Relaxed crystal structures

Co2Al (P-3m1), relaxed in r2SCAN:
{"group": "P-3m1", "cell": {"a": 4.017, "c": 4.918}, "sites": [["Co", "1a", 0, 0, 0], ["Co", "1b", 0, 0, 0.5], ["Co", "2d", "1/3", "2/3", 0.1585], ["Al", "2d", "1/3", "2/3", 0.6653]]}

Co2Al (P4/mmm), relaxed in r2SCAN:
{"group": "P4/mmm", "cell": {"a": 2.817, "c": 8.591}, "sites": [["Co", "1a", 0, 0, 0], ["Co", "2h", 0.5, 0.5, 0.1586], ["Co", "1d", 0.5, 0.5, 0.5], ["Al", "2g", 0, 0, 0.3334]]}

Na8Sr (I4/mmm), relaxed in r2SCAN:
{"group": "I4/mmm", "cell": {"a": 12.912, "c": 4.351}, "sites": [["Na", "8h", 0.3243, 0.3243, 0], ["Na", "8i", 0.3311, 0, 0], ["Sr", "2a", 0, 0, 0]]}

CuAg (P4/mmm), relaxed in r2SCAN:
{"group": "P4/mmm", "cell": {"a": 2.797, "c": 3.682}, "sites": [["Cu", "1a", 0, 0, 0], ["Ag", "1d", 0.5, 0.5, 0.5]]}
